Relaxed point defects in ZnCdSeS (Pna21)

Each is one defect in a periodic cell, named by the atoms that it adds and removes. Nearby atoms may have rearranged, and its site needn't be the most stable one. Unless it was free, the lattice is the bulk crystal's, which may come from another functional.

Cd in place of one S atom (Cd13S11Se12Zn12, charge +3, atomic moments summing to 0.5 μB), relaxed in r2SCAN+rVV10:
48
Lattice="-6.9329 0 6.6659 0 -8.1485 6.6659 6.9329 8.1485 6.6659" pbc="T T T"
Se 0.497 0.84 2.319
Zn -0.658 -1.119 3.247
Se -0.537 -0.819 5.689
Se 2.966 4.993 5.733
S -0.646 -5.256 5.901
S 2.858 1.125 5.945
S -4.071 1.174 5.905
S -0.558 3.012 5.927
Cd 0.521 -3.105 6.115
Zn 0.641 1.097 6.584
Zn 4.099 2.93 6.64
Cd -2.961 -0.953 6.68
Se -3.059 -4.955 9.018
Se 0.531 0.861 9.017
Se -2.945 3.064 9.025
Se 3.874 3.195 9.028
S -2.947 -1.118 9.216
S -6.346 -2.98 9.332
S 4.137 -1.046 9.257
S 4.062 7.022 9.272
S 0.609 5.203 9.481
Zn -4.114 -2.984 9.957
Zn 3.509 -3.037 10.03
Zn -0.944 -0.662 10.036
Cd 6.301 3.031 10.003
Zn 2.881 5.18 10.016
Cd -4.058 -7.187 10.053
Cd -0.798 -5.409 10.066
Cd -4.108 0.956 10.113
Cd 2.925 1.021 10.121
Cd -0.518 3.019 10.119
Cd 0.717 -2.964 10.724
Se -3.866 -3.162 12.385
Se -0.423 -0.964 12.387
Se 2.987 4.976 12.417
Se -0.478 7.233 12.433
S 2.842 1.156 12.614
S -0.632 2.941 12.627
Zn -6.284 -7.048 13.23
Zn -2.826 -5.169 13.249
Zn 0.653 1.146 13.286
Zn 4.084 3.004 13.26
Cd -2.926 -0.967 13.401
Cd 4.053 -0.885 13.438
Cd 0.572 5.042 13.448
Cd 0.554 -3.135 13.737
Se 0.474 0.881 15.679
Zn -0.589 -1.035 16.695

Cd in place of one S atom (Cd13S11Se12Zn12, charge -1, atomic moments summing to 0.5 μB), relaxed in r2SCAN+rVV10:
48
Lattice="-6.9329 0 6.6659 0 -8.1485 6.6659 6.9329 8.1485 6.6659" pbc="T T T"
Se 0.408 0.969 2.395
Zn -0.636 -1.057 3.234
Se -0.576 -0.747 5.622
Se 3.2 4.919 5.938
S -0.599 -5.099 6.02
S 2.877 1.081 6.009
S -0.643 2.981 6.113
Cd -3.06 -0.923 6.586
Zn 0.631 1.131 6.669
Zn 4.179 2.868 6.752
Cd 0.356 -2.902 7.099
Zn -0.958 -1.279 8.66
Se -3.012 -4.933 9.097
Se 0.433 0.799 9.074
Se -2.941 3.146 9.123
S -3.163 -1.069 9.182
Se 3.901 3.011 9.168
S -6.403 -2.973 9.293
S 0.664 5.167 9.317
S 4.054 7.004 9.321
Zn 2.884 5.084 9.948
Zn -4.191 -3.002 10.025
Cd -3.997 -7.143 10.077
Zn 3.185 -2.971 10.144
Cd 0.736 -2.597 10.058
Cd 2.862 0.724 10.103
Cd -0.505 3.027 10.084
Cd -0.546 -4.97 10.188
Cd -4.134 1.061 10.153
Cd 6.331 3.072 10.16
Se -0.401 -0.99 12.214
Se 2.98 4.927 12.384
Se -0.39 7.265 12.43
Se -4.151 -3.151 12.49
S -4.127 -6.9 12.601
S 2.893 1.102 12.63
S -0.558 2.855 12.634
Zn -6.329 -6.967 13.325
Zn -2.878 -5.07 13.344
Cd -2.781 -1.068 13.323
Zn 0.646 0.949 13.27
Zn 4.11 2.974 13.336
Cd 0.65 -3.074 13.426
Cd 0.559 4.996 13.429
Cd 4.12 -0.948 13.466
Se 0.523 0.939 15.723
S -2.624 -1.151 15.89
Zn -0.46 -1.072 16.663

Cd in place of one S atom (Cd13S11Se12Zn12, charge -3, atomic moments summing to 0.5 μB), relaxed in r2SCAN+rVV10:
48
Lattice="-6.9329 0 6.6659 0 -8.1485 6.6659 6.9329 8.1485 6.6659" pbc="T T T"
Se 0.371 0.969 2.385
Zn -0.591 -1.062 3.324
Se -0.424 -1.003 5.734
S -0.681 -5.365 5.823
S -0.761 2.782 5.782
Se 3.108 4.922 5.915
S -4.088 1.11 6.029
S 2.759 1.103 6.033
Cd -2.823 -0.991 6.746
Zn 0.487 1.114 6.658
Zn 4.08 2.898 6.822
Cd 0.492 -3.352 6.913
Se -2.977 -4.969 8.928
Se 0.232 1.125 9.089
Se -2.976 3.2 9.132
S 0.779 5.237 9.065
Se 3.796 2.844 9.219
S -6.368 -2.98 9.295
Cd 1.015 -2.245 9.264
S -3.102 -1.045 9.278
S 4.116 6.963 9.34
Cd -0.393 -4.577 9.584
Zn -4.113 -3.048 9.914
Zn 2.881 5.005 9.893
Cd 6.259 3.04 9.985
Zn -0.967 -0.822 10.134
Cd 2.476 0.147 10.108
Cd -0.514 3.398 10.127
Cd -3.753 -7.12 10.191
Zn 3.311 -2.82 10.163
Cd -4.191 1.096 10.163
Cd 0.46 -3.134 11.906
Se -3.996 -3.275 12.312
Se 3.014 4.957 12.369
Se -0.449 7.183 12.394
S 2.79 1.021 12.531
Se -0.712 -0.769 12.567
S -0.627 2.949 12.676
Zn 4.037 2.889 13.172
Zn -6.327 -7.134 13.312
Zn -2.814 -5.156 13.351
Zn 0.614 1.089 13.357
Cd 0.605 5.029 13.441
Cd 4.046 -0.971 13.485
Cd -3.159 -1.108 13.551
Se 0.764 1.031 15.788
S -2.349 -1.076 15.958
Zn -0.17 -1.051 16.595

Cd in place of one Se atom (Cd13S12Se11Zn12, charge +2), relaxed in r2SCAN+rVV10:
48
Lattice="-6.9329 0 6.6659 0 -8.1485 6.6659 6.9329 8.1485 6.6659" pbc="T T T"
Cd 0.374 0.839 2.293
Zn -0.795 -1.513 3.484
Se -0.458 -0.888 5.746
Se 2.981 4.96 5.727
S -0.615 -5.141 5.881
S -4.035 1.118 5.94
S 2.855 1.124 5.968
S -0.612 2.95 5.987
Zn 0.651 1.127 6.643
Zn 4.089 2.992 6.631
Cd 0.625 -3.089 6.744
Cd -2.902 -1.02 6.729
Se -2.937 -5.021 9.019
Se 0.457 0.931 9.047
Se -3.057 3.19 9.048
Se 3.922 3.162 9.05
S -6.234 -2.936 9.21
S 4.096 6.994 9.245
S 0.635 -2.887 9.266
S -2.873 -1.144 9.255
S 4.09 -1.113 9.292
S 0.598 5.216 9.283
Zn -0.629 -1.045 9.946
Zn 2.811 5.134 9.924
Zn -4.037 -3.025 9.972
Zn 2.853 -2.939 9.99
Cd 6.364 3.104 9.964
Cd -3.995 -7.2 10.052
Cd 2.882 0.971 10.076
Cd -0.591 3.116 10.057
Cd -0.657 -4.776 10.218
Cd -3.762 0.99 10.179
Se -3.905 -3.169 12.381
Se -0.483 -0.889 12.371
Se 3.02 4.963 12.351
Se -0.493 7.242 12.427
S 2.83 1.137 12.606
S -0.634 2.941 12.591
Zn -6.286 -6.992 12.726
Zn 4.083 2.963 13.232
Zn -2.85 -5.151 13.293
Zn 0.603 1.102 13.28
Cd 0.597 5.013 13.327
Cd 0.569 -3.054 13.42
Cd -2.873 -0.975 13.439
Cd 3.971 -0.974 13.363
Se 0.502 0.893 15.727
Zn -0.629 -1.09 16.621

Cd in place of one Se atom (Cd13S12Se11Zn12, charge +4), relaxed in r2SCAN+rVV10:
48
Lattice="-6.9329 0 6.6659 0 -8.1485 6.6659 6.9329 8.1485 6.6659" pbc="T T T"
Zn -0.806 -1.575 3.5
Se -0.436 -0.864 5.703
Se 2.83 4.687 5.685
S -0.604 -5.109 5.908
S 2.911 1.047 6.044
S -3.977 1.075 5.962
S -0.587 2.932 6.033
Zn 0.697 1.111 6.647
Cd 0.649 -3.028 6.733
Zn 4.146 2.903 6.711
Cd -2.809 -1.02 6.802
Cd -1.683 -7.237 7.719
Se -2.798 -5.162 8.967
Se 0.44 0.978 9.051
Se -3.074 3.13 9.051
Se 3.929 3.177 9.104
S 4.143 7.008 9.139
S -6.215 -2.957 9.245
S 0.66 -2.839 9.234
S -2.781 -1.195 9.297
S 4.065 -1.139 9.383
S 0.57 5.275 9.386
Zn 2.788 5.128 9.909
Zn 2.844 -3.012 9.966
Zn -0.538 -1.013 10.006
Cd 6.366 3.109 9.979
Cd -4.02 -7.25 10.126
Zn -4.115 -2.833 10.128
Cd 2.846 0.973 10.055
Cd -0.616 3.146 10.083
Cd -3.525 0.952 10.299
Cd -0.68 -4.545 10.359
Se 2.949 5.096 12.334
Se -3.857 -3.224 12.442
Se -0.429 -0.868 12.43
Zn -6.177 -6.911 12.579
S 2.871 1.13 12.632
S -0.608 2.963 12.624
Se -0.553 7.347 12.581
Cd 3.667 -1.246 13.133
Zn 3.999 3.131 13.074
Zn -2.799 -5.217 13.323
Zn 0.62 1.139 13.326
Cd 0.557 5.04 13.387
Cd 0.486 -3.06 13.538
Cd -2.817 -1.034 13.519
Se 0.516 0.91 15.777
Zn -0.67 -1.029 16.638

Cd in place of one Se atom (Cd13S12Se11Zn12, charge -2), relaxed in r2SCAN+rVV10:
48
Lattice="-6.9329 0 6.6659 0 -8.1485 6.6659 6.9329 8.1485 6.6659" pbc="T T T"
Cd 0.131 0.669 2.015
Zn -0.353 -1.274 3.425
Cd 2.273 1.15 3.651
S -0.722 -4.983 5.624
Se 3.023 5.008 5.692
Se -0.574 -0.908 5.873
S -0.645 2.96 5.991
S 2.832 1.102 6.148
Zn 4.052 2.995 6.633
Zn 0.56 1.11 6.716
Cd 0.537 -3.106 6.774
Cd -3.032 -0.895 6.838
Se -2.58 -4.99 9.083
Se 0.434 0.949 9.148
Se -3.057 3.095 9.065
Se 3.878 3.148 9.057
S -6.166 -3.182 9.227
S 4.101 -1.133 9.235
S 0.629 5.129 9.234
S 0.618 -2.751 9.28
S 4.177 6.893 9.304
S -3.059 -0.964 9.384
Zn -3.933 -3.08 9.879
Zn 2.864 -2.989 9.896
Zn -0.797 -1.01 9.931
Cd -3.789 -7.17 9.963
Zn 2.831 5.168 9.985
Cd 0.158 -5.134 10.131
Cd 2.892 0.93 10.081
Cd -0.67 3.125 10.088
Se -3.973 -3.204 12.354
Se -0.482 -0.91 12.376
Se 2.954 5.005 12.424
S -4.102 -6.964 12.469
S 2.889 1.149 12.624
S -0.633 2.964 12.638
Zn -6.369 -6.716 13.084
Zn 0.636 1.097 13.25
Zn -2.868 -5.17 13.299
Zn 4.128 3.033 13.318
Cd 0.584 -3.117 13.368
Cd -2.907 -1.038 13.368
Cd 0.51 5.153 13.38
Cd 4.128 -0.962 13.452
Se 0.64 0.762 15.66
Cd -0.556 2.933 16.468
Zn -0.607 -1.186 16.552
Se -0.47 -0.847 18.913

Cd in place of one Se atom (Cd13S12Se11Zn12, charge -4), relaxed in r2SCAN+rVV10:
48
Lattice="-6.9329 0 6.6659 0 -8.1485 6.6659 6.9329 8.1485 6.6659" pbc="T T T"
Cd 1.738 0.776 3.251
Zn -0.437 -1.157 3.405
S -0.589 -5.181 5.768
S 2.744 1.193 5.819
Se 3.191 5.192 5.772
Se -0.514 -0.963 5.909
S -0.606 3.054 6.114
Zn 3.992 3.005 6.553
Zn 0.578 1.121 6.676
Cd -2.999 -0.936 6.792
Cd 0.533 -3.191 6.852
Cd -0.567 -7.224 8.583
Se 3.955 2.959 9.011
Se -2.878 -4.578 9.078
Se 0.482 0.944 9.123
Se -3.235 3.024 9.109
S -6.36 -3.096 9.23
S 4.171 -1.168 9.176
S 0.575 5.044 9.216
S -2.983 -0.819 9.333
S 0.671 -2.755 9.363
S 4.089 6.555 9.413
Cd -3.066 -7.164 9.922
Zn -4.169 -2.749 9.873
Zn -0.755 -1.02 9.927
Zn 2.915 -2.993 9.982
Cd -0.803 3.057 10.022
Zn 2.751 4.874 10.018
Cd 2.926 0.827 10.112
Cd -0.216 -5.093 10.16
Se -0.355 7.223 12.161
S -3.88 -6.944 12.362
Se -3.991 -3.122 12.365
Se -0.511 -0.887 12.399
Se 2.953 4.929 12.453
S 2.887 1.161 12.606
S -0.657 2.903 12.588
Zn -6.01 -7.05 13.281
Cd 0.735 -3.036 13.34
Cd -3.009 -0.877 13.316
Zn 0.651 1.091 13.322
Zn -2.86 -5.089 13.358
Zn 4.199 3.01 13.381
Cd 0.488 5.067 13.369
Cd 4.429 -0.615 13.729
Se 0.867 0.79 15.708
Zn -0.485 -1.113 16.451
Cd -0.47 2.867 16.597

Cd in place of one Se atom (Cd13S12Se11Zn12, charge +1, atomic moments summing to 0.5 μB), relaxed in r2SCAN+rVV10:
48
Lattice="-6.9329 0 6.6659 0 -8.1485 6.6659 6.9329 8.1485 6.6659" pbc="T T T"
Cd 0.145 0.766 2.095
Zn -0.735 -1.571 3.52
Se 2.985 4.974 5.688
S -0.603 -5.182 5.841
Se -0.473 -0.91 5.785
S -4.064 1.129 5.903
S 2.823 1.154 6.002
S -0.64 2.945 6.065
Zn 4.084 3.004 6.617
Zn 0.626 1.122 6.713
Cd 0.59 -3.134 6.786
Cd -2.921 -0.962 6.811
Se 3.953 3.199 9.049
Se -2.697 -4.979 9.086
Se 0.469 0.906 9.114
Se -3.071 3.203 9.063
S -6.181 -2.976 9.194
S 4.09 -1.079 9.226
S 0.586 -2.858 9.301
S -2.995 -0.967 9.343
S 0.647 5.183 9.269
S 4.158 7.012 9.259
Zn -3.948 -3.006 9.942
Zn 2.838 -2.896 9.926
Cd 6.407 3.069 9.947
Cd -3.916 -7.112 10.024
Zn -0.739 -1.028 9.983
Cd -0.623 3.105 10.042
Zn 2.854 5.17 9.968
Cd 2.92 0.999 10.08
Cd -4.329 1.174 10.161
Cd -0.221 -5.038 10.272
Se -0.53 7.155 12.256
Se -3.946 -3.177 12.366
Se -0.481 -0.905 12.403
Se 3.055 4.977 12.4
S 2.865 1.15 12.622
S -0.628 2.934 12.585
Zn -6.335 -7.106 12.818
Zn -2.891 -5.143 13.307
Zn 0.624 1.101 13.257
Zn 4.125 2.97 13.302
Cd 0.594 5.021 13.305
Cd 0.587 -3.081 13.409
Cd -2.914 -0.965 13.363
Cd 4.009 -0.984 13.362
Se 0.578 0.887 15.7
Zn -0.614 -1.11 16.487

Cd in place of one Se atom (Cd13S12Se11Zn12, charge +3, atomic moments summing to 0.5 μB), relaxed in r2SCAN+rVV10:
48
Lattice="-6.9329 0 6.6659 0 -8.1485 6.6659 6.9329 8.1485 6.6659" pbc="T T T"
Zn -0.746 -1.515 3.475
Se -0.445 -0.866 5.718
Se 2.922 4.869 5.726
S -0.624 -5.144 5.913
S -4.016 1.1 5.959
S 2.883 1.103 6
S -0.613 2.951 6.01
Zn 0.672 1.132 6.629
Cd 0.622 -3.061 6.72
Zn 4.114 2.968 6.665
Cd -2.859 -1.018 6.751
Cd -1.061 -7.213 8.373
Se -2.927 -5.102 9.002
Se 0.433 0.951 9.033
Se -3.09 3.152 9.057
Se 3.917 3.172 9.075
S -6.226 -2.967 9.209
S 0.645 -2.878 9.236
S 4.122 7.023 9.21
S -2.828 -1.197 9.262
S 4.058 -1.131 9.329
S 0.577 5.257 9.329
Zn 2.785 5.116 9.931
Zn -4.066 -2.99 10.018
Zn 2.841 -2.978 9.997
Zn -0.586 -1.046 9.961
Cd 6.349 3.108 9.986
Cd -4.103 -7.24 10.105
Cd 2.846 0.969 10.059
Cd -0.614 3.135 10.052
Cd -3.589 0.943 10.247
Cd -0.681 -4.651 10.292
Se 2.993 5.012 12.347
Se -3.894 -3.195 12.396
Se -0.482 -0.886 12.384
Se -0.542 7.289 12.489
S 2.82 1.14 12.603
S -0.629 2.954 12.59
Zn -6.238 -6.972 12.756
Zn 4.029 3.008 13.162
Zn -2.841 -5.171 13.315
Cd 3.835 -1.059 13.275
Zn 0.59 1.112 13.275
Cd 0.568 5.031 13.333
Cd 0.533 -3.046 13.469
Cd -2.863 -1.002 13.474
Se 0.458 0.905 15.723
Zn -0.672 -1.054 16.633

Cd in place of one Se atom (Cd13S12Se11Zn12, charge -1, atomic moments summing to 0.5 μB), relaxed in r2SCAN+rVV10:
48
Lattice="-6.9329 0 6.6659 0 -8.1485 6.6659 6.9329 8.1485 6.6659" pbc="T T T"
Cd 0.08 0.721 2.075
Zn -0.608 -1.34 3.365
Cd 2.376 1.347 3.561
Se 3.006 4.983 5.675
S -0.637 -5.124 5.752
Se -0.518 -0.917 5.788
S -4.063 1.14 5.834
S 2.843 1.115 6.074
S -0.644 2.955 6.067
Zn 4.07 2.988 6.624
Zn 0.601 1.101 6.701
Cd 0.546 -3.117 6.764
Cd -2.947 -0.925 6.836
Se -3.017 3.207 9.04
Se -2.584 -4.997 9.104
Se 0.453 0.916 9.127
Se 3.918 3.156 9.054
S -6.165 -3.072 9.225
S 4.096 -1.099 9.219
S 0.571 -2.798 9.278
S 0.622 5.153 9.252
S 4.072 6.899 9.282
S -3.063 -0.919 9.374
Zn -3.913 -3.032 9.897
Zn 2.825 -2.923 9.894
Zn -0.802 -1.016 9.947
Cd 6.394 3.034 9.902
Cd -3.85 -7.142 9.971
Zn 2.809 5.115 10.004
Cd 2.905 0.956 10.089
Cd -0.629 3.102 10.071
Cd 0.102 -5.115 10.272
Se -3.968 -3.198 12.348
Se -0.476 -0.912 12.381
Se 3.023 4.979 12.436
S 2.882 1.141 12.631
S -0.623 2.955 12.616
Zn -6.332 -6.997 12.997
Zn -2.887 -5.161 13.29
Cd -2.909 -1.019 13.35
Zn 0.628 1.096 13.254
Zn 4.149 2.983 13.333
Cd 0.593 -3.099 13.39
Cd 4.075 -0.986 13.419
Cd 0.567 5.095 13.359
Se 0.595 0.842 15.677
Zn -0.613 -1.143 16.515
Se -0.506 -0.94 18.902

Cd in place of one Se atom (Cd13S12Se11Zn12, charge -3, atomic moments summing to 0.5 μB), relaxed in r2SCAN+rVV10:
48
Lattice="-6.9329 0 6.6659 0 -8.1485 6.6659 6.9329 8.1485 6.6659" pbc="T T T"
Cd -0.597 0.829 2.009
Cd 1.952 1.149 2.888
Zn -0.789 -1.287 3.418
S -3.827 1.195 5.7
S 2.782 1.213 5.722
Se -0.464 -0.97 5.835
Se 3.204 5.202 5.765
S -0.521 -5.282 5.911
S -0.563 3.062 6.125
Zn 0.644 1.128 6.6
Zn 3.994 3.004 6.553
Cd 0.552 -3.194 6.846
Cd -2.93 -0.939 6.79
Se 3.982 3.003 9.026
Se -2.867 -4.698 9.11
Se 0.498 0.9 9.057
Se -3.149 3.139 9.053
S 4.152 -1.129 9.176
S 0.523 5.036 9.234
S -6.34 -2.988 9.261
S -2.982 -0.849 9.332
S 0.629 -2.82 9.371
S 3.898 6.574 9.389
Cd -3.434 -7.209 9.846
Zn -4.113 -2.797 9.91
Zn -0.746 -1.029 9.939
Zn 2.883 -2.933 9.988
Cd -0.747 2.984 10.049
Cd 2.923 0.873 10.112
Cd 6.466 2.973 10.051
Zn 2.668 4.819 10.059
Cd -0.246 -5.137 10.232
Se -0.301 7.218 12.189
Se -3.967 -3.102 12.374
Se -0.49 -0.884 12.399
Se 2.998 4.914 12.479
S 2.892 1.161 12.616
S -0.643 2.908 12.602
Zn -2.822 -5.067 13.293
Cd -2.991 -0.83 13.305
Zn 0.656 1.095 13.318
Zn -5.895 -7.203 13.399
Cd 0.763 -3.013 13.366
Zn 4.215 2.98 13.382
Cd 0.516 5.046 13.385
Cd 4.439 -0.639 13.684
Se 0.761 0.85 15.722
Zn -0.519 -1.118 16.483

Zn in place of one S atom (Cd12S11Se12Zn13, charge +2), relaxed in r2SCAN+rVV10:
48
Lattice="-6.9329 0 6.6659 0 -8.1485 6.6659 6.9329 8.1485 6.6659" pbc="T T T"
Se 0.44 0.965 2.362
Zn -0.638 -1.047 3.253
Se -0.531 -0.853 5.71
Se 2.947 4.996 5.738
S -0.66 -5.271 5.889
S 2.847 1.114 5.948
S -4.096 1.151 5.925
S -0.59 2.932 5.912
Cd 0.529 -3.134 6.144
Zn 0.632 1.08 6.617
Zn 4.078 2.944 6.636
Cd -2.968 -0.974 6.689
Se -2.944 3.058 9.033
Se 3.86 3.166 9.039
Se -2.977 -4.962 9.051
Se 0.508 0.844 9.057
S -2.948 -1.129 9.232
S -6.343 -2.946 9.34
S 4.117 -1.088 9.26
S 4.074 7.017 9.287
S 0.609 5.193 9.393
Cd -0.554 -4.965 9.991
Zn 3.332 -3.063 10.003
Zn -4.1 -3.018 9.953
Zn -0.892 -0.803 10.025
Cd 6.297 3.051 9.991
Zn 2.863 5.176 9.996
Cd -4.006 -7.165 10.068
Cd -4.129 0.947 10.098
Cd 2.914 0.98 10.138
Cd -0.522 3.036 10.12
Zn 0.801 -2.771 10.599
Se -3.865 -3.183 12.396
Se -0.412 -0.966 12.4
Se 2.97 4.957 12.408
Se -0.485 7.22 12.426
S 2.839 1.142 12.638
S -0.637 2.925 12.639
Zn -6.306 -7.066 13.268
Zn -2.815 -5.208 13.255
Zn 0.639 1.117 13.326
Zn 4.074 2.994 13.292
Cd -2.909 -0.97 13.398
Cd 4.038 -0.927 13.445
Cd 0.558 5.032 13.453
Cd 0.513 -3.203 13.61
Se 0.498 0.885 15.729
Zn -0.594 -1.067 16.677

Zn in place of one S atom (Cd12S11Se12Zn13, charge +4), loosely relaxed in r2SCAN+rVV10:
48
Lattice="-6.9329 0 6.6659 0 -8.1485 6.6659 6.9329 8.1485 6.6659" pbc="T T T"
Se 0.567 0.85 2.263
Zn -0.616 -1.078 3.238
Se -0.528 -0.85 5.676
S -0.584 2.903 5.68
Se 3.174 4.943 5.663
S -4.108 1.09 5.842
S -0.667 -5.258 5.878
S 2.87 1.116 5.852
Cd 0.539 -3.135 6.02
Zn 0.656 1.069 6.489
Cd -2.97 -1.021 6.606
Zn 4.104 2.814 6.732
Se -3.129 -4.925 8.931
Se 0.585 0.922 8.937
Se -2.777 3.094 8.913
S -2.929 -1.111 9.138
Se 3.869 3.184 9.062
S 4.129 -1.037 9.217
S -6.336 -2.953 9.334
S 4.104 7.05 9.262
S 0.603 5.242 9.519
Cd -0.853 -5.43 9.834
Zn -4.103 -2.944 9.927
Zn -0.958 -0.532 9.921
Zn 2.916 5.217 9.941
Cd -4.058 -7.174 9.994
Zn 3.631 -3.052 9.995
Cd -4.032 1.005 10.011
Cd 6.317 3.054 9.984
Cd 2.938 1.008 10.143
Cd -0.413 2.966 10.295
Zn 1.125 -2.294 12.193
Se -3.841 -3.219 12.334
Se -0.577 -0.811 12.297
Se 2.952 4.941 12.337
Se -0.456 7.238 12.4
S 2.818 1.097 12.616
S -0.635 2.974 12.737
Zn -2.856 -5.294 13.092
Zn -6.307 -7.045 13.171
Zn 4.052 2.985 13.183
Zn 0.648 1.16 13.33
Cd -3.087 -1.007 13.405
Cd 4.128 -0.882 13.45
Cd 0.599 5.094 13.467
Cd -0.306 -3.734 14.177
Se 0.471 0.893 15.692
Zn -0.616 -0.982 16.677

Zn in place of one S atom (Cd12S11Se12Zn13, charge -2), relaxed in r2SCAN+rVV10:
48
Lattice="-6.9329 0 6.6659 0 -8.1485 6.6659 6.9329 8.1485 6.6659" pbc="T T T"
Se 0.3 1.304 2.404
Zn -0.607 -0.852 3.133
Se -0.51 -0.829 5.533
S -0.649 -5.261 5.77
Se 3.113 4.925 5.84
S 2.839 1.071 5.968
S -4.061 1.156 5.995
S -0.582 2.914 5.987
Zn 4.134 2.889 6.644
Cd 0.396 -3.105 6.745
Cd -2.821 -0.963 6.731
Zn 0.591 1.015 6.666
Se -3.091 -4.988 8.934
Zn 0.932 -2.524 9.074
Se 0.43 0.449 9.08
Se 3.873 3.027 9.067
Se -2.891 3.175 9.105
S -6.441 -2.867 9.2
S 4.071 7.028 9.24
S -3.107 -1.034 9.254
S 0.671 5.069 9.316
Zn -4.204 -3.008 9.84
Cd 6.338 3.095 9.95
Zn 2.91 5.113 9.907
Cd 2.871 0.74 10.029
Cd -0.462 2.804 9.994
Cd -3.922 -7.142 10.144
Zn 2.966 -2.919 10.058
Cd -4.227 1.105 10.072
Cd -0.766 -4.245 10.159
Zn -1.06 -1.602 10.209
Se -3.954 -3.236 12.252
Se 3.04 4.982 12.347
Se -0.383 7.267 12.42
Se -0.498 -0.898 12.514
S 2.859 1.081 12.549
S -0.565 2.892 12.579
Zn 4.107 2.942 13.193
Zn -6.296 -6.97 13.339
Zn -2.805 -5.121 13.316
Zn 0.669 1.075 13.33
Cd 0.604 5.017 13.344
Cd 0.613 -3.125 13.4
Cd -2.979 -1.104 13.442
Cd 4.095 -0.973 13.381
Se 0.605 0.922 15.751
S -2.571 -1.149 15.955
Zn -0.402 -1.116 16.641

Zn in place of one S atom (Cd12S11Se12Zn13, charge -4), relaxed in r2SCAN+rVV10:
48
Lattice="-6.9329 0 6.6659 0 -8.1485 6.6659 6.9329 8.1485 6.6659" pbc="T T T"
Se 0.295 0.854 2.383
Zn -0.598 -1.148 3.404
S -0.678 -5.356 5.84
Se -0.395 -1.03 5.798
S -0.748 2.773 5.802
Se 3.132 4.944 5.868
S -4.103 1.116 6.03
S 2.779 1.123 6.031
Zn 0.512 1.134 6.703
Cd -2.803 -0.971 6.779
Zn 4.084 2.933 6.765
Cd 0.581 -3.382 7.047
Se -2.964 -4.937 8.983
Se 0.33 1.078 9.125
Se -2.909 3.175 9.136
S 0.729 5.263 9.077
Se 3.841 2.96 9.189
S -6.364 -3.032 9.318
Zn 0.891 -2.302 9.283
S -3.217 -0.972 9.285
S 4.105 6.976 9.375
Cd -0.25 -4.633 9.529
Zn -4.102 -3.013 9.944
Zn -0.977 -1.113 9.88
Zn 2.821 5.076 9.92
Zn 3.014 -2.882 10.005
Cd 6.3 2.99 10.019
Cd 2.688 0.551 10.054
Cd -0.456 3.33 10.114
Cd -3.776 -7.093 10.19
Cd -4.283 1.185 10.16
Cd 0.485 -3.145 11.791
Se -3.966 -3.247 12.344
Se -0.664 -0.768 12.449
Se 3.016 4.965 12.388
Se -0.461 7.182 12.406
S 2.817 1.045 12.591
S -0.601 2.954 12.685
Zn 4.054 2.909 13.243
Zn -6.339 -7.135 13.328
Zn 0.594 1.054 13.335
Zn -2.798 -5.163 13.363
Cd -3.031 -1.071 13.501
Cd 4.039 -0.997 13.51
Cd 0.604 5.037 13.461
Se 0.733 0.967 15.777
S -2.49 -1.087 15.981
Zn -0.3 -1.069 16.611

Zn in place of one S atom (Cd12S11Se12Zn13, charge +3, atomic moments summing to 0.6 μB), relaxed in r2SCAN+rVV10:
48
Lattice="-6.9329 0 6.6659 0 -8.1485 6.6659 6.9329 8.1485 6.6659" pbc="T T T"
Se 0.593 0.824 2.223
Zn -0.59 -1.107 3.158
Se -0.489 -0.752 5.602
Se 3.001 4.985 5.745
S -0.622 -5.256 5.847
S -4.037 1.176 5.819
S -0.51 3.005 5.762
Cd 0.494 -3.076 5.949
S 2.924 1.166 5.878
Zn 0.714 1.148 6.505
Cd -2.912 -0.946 6.593
Zn 4.135 2.967 6.646
Se -3.043 -4.947 8.936
Se 0.591 0.918 8.913
Se -2.913 3.082 8.996
Se 3.931 3.16 9.024
S -2.875 -1.132 9.124
S 4.161 -1.075 9.242
S 4.119 7.037 9.244
S -6.296 -2.985 9.28
S 0.7 5.201 9.446
Zn -4.06 -2.978 9.903
Zn -0.894 -0.575 9.938
Cd 6.36 3.016 9.947
Zn 2.966 5.169 9.938
Cd -4.052 -7.179 9.961
Cd -0.851 -5.578 10.002
Zn 3.487 -3.04 10.109
Cd -4.048 0.908 10.065
Cd 2.941 1.005 10.102
Cd -0.383 3.017 10.159
Se -0.357 -0.926 12.218
Se -3.875 -3.115 12.335
Se 3.036 4.983 12.353
Zn 0.65 -3.122 12.495
Se -0.473 7.236 12.454
S 2.863 1.149 12.581
S -0.594 2.925 12.642
Zn -6.246 -7.039 13.144
Zn -2.844 -5.156 13.15
Zn 4.106 2.997 13.187
Cd -2.862 -0.89 13.32
Zn 0.68 1.102 13.269
Cd 4.034 -0.899 13.418
Cd 0.629 5.039 13.386
Cd -1.202 -3.072 14.449
Se 0.479 0.838 15.654
Zn -0.511 -1.065 16.746
